Relaxed structures: Fm-3m Mg2Ge(111) on Fd-3m C(111)

1 cell of Mg2Ge(111) on 3 of C(111), with [1-10] along [1-21]; the film is strained by −2.8% and −2.8% in the plane and +1.5% along its normal. The learned potential PET-MAD placed the film on the substrate, for up to three pairs of terminations. DFT then relaxed up to 6 Å on each side of the interface, with the rest of the substrate held and the rest of the film rigid, and the same atoms of each slab alone.

The interface (42 C, 7 Ge, 3 H and 14 Mg atoms), relaxed in r2SCAN+rVV10:
66
Lattice="0 4.3586 0 -3.7747 -2.1793 0 0 0 53.76" pbc="T T F"
H -3.773 0.726 7.202
H -1.257 0.726 7.202
H -2.515 2.905 7.202
C -3.774 0.726 8.303
C -1.258 0.726 8.303
C -2.516 2.905 8.303
C -3.774 -0.727 8.787
C -2.516 1.452 8.787
C -1.258 3.632 8.787
C -2.516 1.452 10.329
C 0 1.452 10.329
C -1.258 3.632 10.329
C -2.516 0 10.841
C -3.774 2.179 10.841
C -1.258 2.179 10.841
C -2.516 0 12.379
C 0 0 12.379
C -1.258 2.179 12.379
C -2.516 -1.453 12.892
C -1.258 0.726 12.892
C 0 2.906 12.892
C -2.516 -1.453 14.433
C -1.258 0.726 14.433
C 0 2.906 14.433
C -1.258 -0.726 14.947
C -2.516 1.453 14.947
C 0 1.453 14.947
C -1.258 -0.726 16.488
C -2.516 1.453 16.488
C 0 1.453 16.488
C -2.516 0 17.002
C 0 0 17.002
C -1.258 2.179 17.002
C -2.515 0.001 18.551
C -1.26 2.18 18.551
C 0 4.358 18.55
C -2.523 -1.453 19.049
C -3.771 0.721 19.049
C -1.255 0.733 19.048
C -2.515 -1.452 20.66
C -1.264 0.727 20.654
C -0.003 2.912 20.657
C -2.519 1.455 20.997
C -1.261 -0.723 21.079
C -0.004 1.455 21.114
Mg -1.263 3.625 23.137
Ge -0.005 1.445 23.419
Mg -2.52 1.448 24.459
Mg -0.002 1.458 26.256
Ge -2.517 1.461 27.218
Mg -1.259 -0.718 28.16
Mg -2.516 1.461 29.996
Ge -1.258 -0.718 30.937
Mg -0.001 1.461 31.877
Mg -1.258 -0.718 33.713
Ge -3.774 -0.718 34.655
Mg -2.517 1.461 35.594
Mg -3.774 -0.718 37.431
Ge -2.516 1.461 38.372
Mg -1.259 -0.718 39.312
Mg -2.516 1.461 41.148
Ge -1.257 -0.719 42.072
Mg -3.773 -0.719 43.033
Mg -1.255 -0.719 44.838
Ge -3.772 -0.72 45.85
Mg -2.514 1.461 46.626

The slab of Fd-3m C(111) alone (42 C and 3 H atoms), relaxed in r2SCAN+rVV10:
45
Lattice="0 4.3586 0 -3.7747 -2.1793 0 0 0 28" pbc="T T F"
H -3.773 0.726 7.023
H -1.257 0.726 7.023
H -2.515 2.905 7.023
C -3.774 0.726 8.123
C -1.258 0.726 8.123
C -2.516 2.905 8.123
C -3.774 -0.727 8.608
C -2.516 1.452 8.608
C -1.258 3.632 8.608
C -2.516 1.452 10.15
C 0 1.452 10.15
C -1.258 3.632 10.15
C -2.516 0 10.662
C -3.774 2.179 10.662
C -1.258 2.179 10.662
C -2.516 0 12.2
C 0 0 12.2
C -1.258 2.179 12.2
C -2.516 -1.453 12.713
C -1.258 0.726 12.713
C 0 2.906 12.713
C -2.516 -1.453 14.254
C -1.258 0.726 14.254
C 0 2.906 14.254
C -1.258 -0.726 14.768
C -2.516 1.453 14.768
C 0 1.453 14.768
C -1.258 -0.726 16.309
C -2.516 1.453 16.309
C 0 1.453 16.309
C -2.516 0 16.823
C 0 0 16.823
C -1.258 2.179 16.823
C -2.517 -0.002 18.381
C -3.774 2.179 18.38
C -1.256 2.181 18.379
C -3.773 0.727 18.862
C -1.258 0.727 18.862
C -2.515 2.903 18.867
C -1.244 0.709 20.544
C -2.503 2.889 20.547
C -3.761 0.709 20.557
C -3.759 -0.745 20.819
C -2.501 1.434 20.816
C -1.243 3.614 20.819

The strained slab of Fm-3m Mg2Ge(111) alone (7 Ge and 14 Mg atoms), relaxed in r2SCAN+rVV10:
21
Lattice="0 4.3586 0 -3.7747 -2.1793 0 0 0 38.4" pbc="T T F"
Mg -1.261 -0.719 7.242
Ge -0.003 1.459 7.997
Mg -2.519 1.46 9.001
Mg -0.001 1.462 10.816
Ge -2.517 1.462 11.768
Mg -1.259 -0.717 12.705
Mg -2.516 1.463 14.542
Ge -1.258 -0.717 15.483
Mg 0 1.463 16.423
Mg -1.258 -0.716 18.259
Ge -3.774 -0.717 19.2
Mg -2.517 1.463 20.14
Mg -3.774 -0.716 21.976
Ge -2.516 1.463 22.918
Mg -1.259 -0.717 23.857
Mg -2.516 1.463 25.694
Ge -1.257 -0.717 26.618
Mg -3.773 -0.717 27.579
Mg -1.255 -0.718 29.383
Ge -3.772 -0.718 30.396
Mg -2.514 1.462 31.171
